Relaxed structures from a DFT study of MoCl adsorbed on Mo(321)

They can include metastable forms and reference structures, such as a clean host or a free molecule. Learned potentials proposed many of the starting structures, and made any amorphous part.

A slab (ClMo67), relaxed in rev-vdW-DF2 with the first 30 atoms held:
68
Lattice="9.9571 0 0 -1.9914 11.1768 0 0 0 22.5" pbc="T T F"
Mo 0 0 6
Mo 7.966 1.863 6
Mo 5.974 3.726 6
Mo 3.983 5.588 6
Mo 1.991 7.451 6
Mo 0 9.314 6
Mo 2.987 0.532 6.841
Mo 0.996 2.395 6.841
Mo 8.961 4.258 6.841
Mo 6.97 6.121 6.841
Mo 4.978 7.983 6.841
Mo 2.987 9.846 6.841
Mo 5.974 1.065 7.683
Mo 3.983 2.927 7.683
Mo 1.991 4.79 7.683
Mo 0 6.653 7.683
Mo 7.966 8.516 7.683
Mo 5.974 10.379 7.683
Mo 8.961 1.597 8.525
Mo 6.97 3.46 8.525
Mo 4.978 5.322 8.525
Mo 2.987 7.185 8.525
Mo 0.996 9.048 8.525
Mo -0.996 10.911 8.525
Mo 3.983 0.266 9.366
Mo 1.991 2.129 9.366
Mo 0 3.992 9.366
Mo 7.966 5.854 9.366
Mo 5.974 7.717 9.366
Mo 3.983 9.58 9.366
Mo 6.991 0.799 10.217
Mo 4.999 2.656 10.223
Mo 3.003 4.512 10.223
Mo 1.016 6.374 10.21
Mo -0.994 8.243 10.171
Mo 6.979 10.107 10.225
Mo 0.049 1.312 11.065
Mo 8.005 3.175 11.077
Mo 6.01 5.029 11.073
Mo 4.023 6.893 11.073
Mo 2.028 8.759 11.051
Mo 0.029 10.624 11.052
Mo 3.027 1.835 11.914
Mo 1.025 3.713 11.935
Mo -0.977 5.588 11.882
Mo 7 7.438 11.888
Mo 5.019 9.298 11.895
Mo 3.033 11.149 11.91
Mo -0.006 7.99 12.693
Mo 7.98 0.549 12.778
Mo 5.989 2.38 12.778
Mo 3.995 4.232 12.785
Mo 2.02 6.087 12.803
Mo 7.966 9.842 12.754
Mo 0.978 1.089 13.493
Mo 8.926 2.953 13.458
Mo 6.974 4.825 13.499
Mo 4.981 6.651 13.489
Mo 2.952 8.489 13.53
Mo 0.963 10.386 13.544
Mo 3.952 1.559 14.248
Mo 5.935 9.026 14.206
Mo 3.96 10.87 14.226
Mo 1.987 3.369 14.305
Mo 0.049 5.449 14.345
Mo 7.971 7.165 14.255
Mo 0.893 7.903 14.921
Cl 1.055 4.367 16.343

A slab (ClMo67), relaxed in rev-vdW-DF2 with the first 30 atoms held:
68
Lattice="9.9571 0 0 -1.9914 11.1768 0 0 0 22.5" pbc="T T F"
Mo 0 0 6
Mo 7.966 1.863 6
Mo 5.974 3.726 6
Mo 3.983 5.588 6
Mo 1.991 7.451 6
Mo 0 9.314 6
Mo 2.987 0.532 6.841
Mo 0.996 2.395 6.841
Mo 8.961 4.258 6.841
Mo 6.97 6.121 6.841
Mo 4.978 7.983 6.841
Mo 2.987 9.846 6.841
Mo 5.974 1.065 7.683
Mo 3.983 2.927 7.683
Mo 1.991 4.79 7.683
Mo 0 6.653 7.683
Mo 7.966 8.516 7.683
Mo 5.974 10.379 7.683
Mo 8.961 1.597 8.525
Mo 6.97 3.46 8.525
Mo 4.978 5.322 8.525
Mo 2.987 7.185 8.525
Mo 0.996 9.048 8.525
Mo -0.996 10.911 8.525
Mo 3.983 0.266 9.366
Mo 1.991 2.129 9.366
Mo 0 3.992 9.366
Mo 7.966 5.854 9.366
Mo 5.974 7.717 9.366
Mo 3.983 9.58 9.366
Mo 6.972 0.789 10.176
Mo 4.986 2.658 10.223
Mo 3.008 4.522 10.22
Mo 1.016 6.382 10.22
Mo -0.974 8.239 10.222
Mo 6.99 10.099 10.211
Mo 0.047 1.306 11.059
Mo 7.997 3.173 11.053
Mo 6.019 5.034 11.064
Mo 4.024 6.895 11.07
Mo 2.031 8.759 11.078
Mo 0.037 10.621 11.072
Mo 3.033 1.846 11.905
Mo 1.042 3.703 11.912
Mo -0.956 5.558 11.916
Mo 7.009 7.43 11.919
Mo 5.007 9.294 11.915
Mo 2.995 11.174 11.862
Mo 7.959 0.533 12.684
Mo 5.987 2.389 12.755
Mo 3.998 4.268 12.782
Mo 2.014 6.112 12.771
Mo 0.022 7.968 12.771
Mo 8.002 9.826 12.832
Mo 0.978 1.071 13.542
Mo 8.943 2.911 13.544
Mo 6.95 4.804 13.492
Mo 4.947 6.664 13.491
Mo 2.984 8.553 13.49
Mo 1.012 10.385 13.485
Mo 3.981 1.558 14.223
Mo 1.966 3.441 14.233
Mo -0.021 5.284 14.229
Mo 7.934 7.159 14.247
Mo 6.022 9.006 14.299
Mo 3.982 10.953 14.282
Mo 8.814 0.409 14.909
Cl 5.237 10.177 16.409

A slab (ClMo67), relaxed in rev-vdW-DF2 with the first 30 atoms held:
68
Lattice="9.9571 0 0 -1.9914 11.1768 0 0 0 22.5" pbc="T T F"
Mo 0 0 6
Mo 7.966 1.863 6
Mo 5.974 3.726 6
Mo 3.983 5.588 6
Mo 1.991 7.451 6
Mo 0 9.314 6
Mo 2.987 0.532 6.841
Mo 0.996 2.395 6.841
Mo 8.961 4.258 6.841
Mo 6.97 6.121 6.841
Mo 4.978 7.983 6.841
Mo 2.987 9.846 6.841
Mo 5.974 1.065 7.683
Mo 3.983 2.927 7.683
Mo 1.991 4.79 7.683
Mo 0 6.653 7.683
Mo 7.966 8.516 7.683
Mo 5.974 10.379 7.683
Mo 8.961 1.597 8.525
Mo 6.97 3.46 8.525
Mo 4.978 5.322 8.525
Mo 2.987 7.185 8.525
Mo 0.996 9.048 8.525
Mo -0.996 10.911 8.525
Mo 3.983 0.266 9.366
Mo 1.991 2.129 9.366
Mo 0 3.992 9.366
Mo 7.966 5.854 9.366
Mo 5.974 7.717 9.366
Mo 3.983 9.58 9.366
Mo 6.99 0.798 10.219
Mo 4.998 2.658 10.22
Mo 3.008 4.514 10.221
Mo 1.015 6.375 10.211
Mo -0.994 8.241 10.176
Mo 6.977 10.111 10.223
Mo 0.043 1.31 11.064
Mo 8.006 3.171 11.07
Mo 6.012 5.034 11.078
Mo 4.018 6.896 11.072
Mo 2.037 8.758 11.059
Mo 0.03 10.625 11.053
Mo 3.025 1.833 11.916
Mo 1.033 3.707 11.919
Mo -0.969 5.57 11.915
Mo 6.976 7.451 11.862
Mo 5.023 9.299 11.904
Mo 3.032 11.156 11.912
Mo -0.009 7.987 12.684
Mo 7.979 0.544 12.781
Mo 5.995 2.388 12.771
Mo 4.003 4.244 12.771
Mo 2.026 6.103 12.831
Mo 7.977 9.843 12.754
Mo 0.973 1.081 13.492
Mo 8.927 2.941 13.49
Mo 6.964 4.829 13.489
Mo 4.992 6.662 13.485
Mo 2.967 8.525 13.541
Mo 0.975 10.365 13.544
Mo 3.96 1.56 14.229
Mo 1.958 3.435 14.247
Mo 5.97 9.012 14.222
Mo 3.955 10.895 14.233
Mo 0.045 5.284 14.298
Mo 7.963 7.231 14.281
Mo 0.849 7.861 14.909
Cl -0.741 6.458 16.408

A slab (ClMo67), relaxed in rev-vdW-DF2 with the first 30 atoms held:
68
Lattice="9.9571 0 0 -1.9914 11.1768 0 0 0 22.5" pbc="T T F"
Mo 0 0 6
Mo 7.966 1.863 6
Mo 5.974 3.726 6
Mo 3.983 5.588 6
Mo 1.991 7.451 6
Mo 0 9.314 6
Mo 2.987 0.532 6.841
Mo 0.996 2.395 6.841
Mo 8.961 4.258 6.841
Mo 6.97 6.121 6.841
Mo 4.978 7.983 6.841
Mo 2.987 9.846 6.841
Mo 5.974 1.065 7.683
Mo 3.983 2.927 7.683
Mo 1.991 4.79 7.683
Mo 0 6.653 7.683
Mo 7.966 8.516 7.683
Mo 5.974 10.379 7.683
Mo 8.961 1.597 8.525
Mo 6.97 3.46 8.525
Mo 4.978 5.322 8.525
Mo 2.987 7.185 8.525
Mo 0.996 9.048 8.525
Mo -0.996 10.911 8.525
Mo 3.983 0.266 9.366
Mo 1.991 2.129 9.366
Mo 0 3.992 9.366
Mo 7.966 5.854 9.366
Mo 5.974 7.717 9.366
Mo 3.983 9.58 9.366
Mo 6.995 0.785 10.213
Mo 5 2.652 10.206
Mo 2.992 4.513 10.173
Mo 1.005 6.379 10.228
Mo -0.974 8.246 10.218
Mo 6.993 10.106 10.222
Mo 0.044 1.308 11.079
Mo 8.006 3.172 11.075
Mo 6.02 5.026 11.065
Mo 4.017 6.895 11.058
Mo 2.036 8.763 11.063
Mo 0.041 10.623 11.073
Mo 3.018 1.851 11.906
Mo 1.018 3.712 11.884
Mo -0.965 5.573 11.902
Mo 7.014 7.416 11.92
Mo 5.017 9.282 11.912
Mo 3.035 11.151 11.906
Mo 3.969 4.265 12.696
Mo 1.981 6.128 12.732
Mo 8 0.518 12.771
Mo 6.043 2.362 12.793
Mo 0.012 8.012 12.784
Mo 7.983 9.832 12.772
Mo 1.002 1.111 13.51
Mo 8.985 2.937 13.495
Mo 4.956 6.658 13.534
Mo 2.965 8.53 13.486
Mo 0.964 10.381 13.487
Mo 6.933 4.762 13.552
Mo 4.045 1.615 14.236
Mo -0.044 5.315 14.218
Mo 7.945 7.154 14.239
Mo 5.952 9.007 14.229
Mo 3.968 10.874 14.237
Mo 2.019 3.498 14.315
Mo 4.724 4.032 14.965
Cl 2.805 4.636 16.419

A slab (ClMo67), relaxed in rev-vdW-DF2 with the first 30 atoms held:
68
Lattice="9.9571 0 0 -1.9914 11.1768 0 0 0 22.5" pbc="T T F"
Mo 0 0 6
Mo 7.966 1.863 6
Mo 5.974 3.726 6
Mo 3.983 5.588 6
Mo 1.991 7.451 6
Mo 0 9.314 6
Mo 2.987 0.532 6.841
Mo 0.996 2.395 6.841
Mo 8.961 4.258 6.841
Mo 6.97 6.121 6.841
Mo 4.978 7.983 6.841
Mo 2.987 9.846 6.841
Mo 5.974 1.065 7.683
Mo 3.983 2.927 7.683
Mo 1.991 4.79 7.683
Mo 0 6.653 7.683
Mo 7.966 8.516 7.683
Mo 5.974 10.379 7.683
Mo 8.961 1.597 8.525
Mo 6.97 3.46 8.525
Mo 4.978 5.322 8.525
Mo 2.987 7.185 8.525
Mo 0.996 9.048 8.525
Mo -0.996 10.911 8.525
Mo 3.983 0.266 9.366
Mo 1.991 2.129 9.366
Mo 0 3.992 9.366
Mo 7.966 5.854 9.366
Mo 5.974 7.717 9.366
Mo 3.983 9.58 9.366
Mo 6.975 0.787 10.172
Mo 4.988 2.653 10.228
Mo 3.009 4.52 10.218
Mo 1.018 6.381 10.223
Mo -0.971 8.236 10.213
Mo 6.991 10.103 10.206
Mo 0.045 1.3 11.065
Mo 8 3.169 11.058
Mo 6.019 5.037 11.062
Mo 4.023 6.898 11.073
Mo 2.036 8.759 11.079
Mo 0.04 10.623 11.075
Mo 3.017 1.847 11.901
Mo 1.039 3.69 11.92
Mo -0.957 5.556 11.912
Mo 7.018 7.426 11.906
Mo 5.01 9.303 11.906
Mo 3.009 11.163 11.884
Mo 7.952 0.54 12.696
Mo 5.964 2.402 12.732
Mo 3.995 4.286 12.784
Mo 2.009 6.106 12.772
Mo 0.034 7.969 12.771
Mo 8.035 9.813 12.792
Mo 8.939 2.933 13.533
Mo 6.948 4.805 13.486
Mo 4.946 6.655 13.487
Mo 2.994 8.562 13.509
Mo 1.019 10.388 13.494
Mo 0.958 1.036 13.552
Mo 3.938 1.59 14.218
Mo 1.971 3.428 14.239
Mo -0.022 5.28 14.229
Mo 7.951 7.148 14.236
Mo 6.037 9.067 14.235
Mo 4.008 10.951 14.314
Mo 8.705 0.304 14.966
Cl 6.788 0.91 16.419
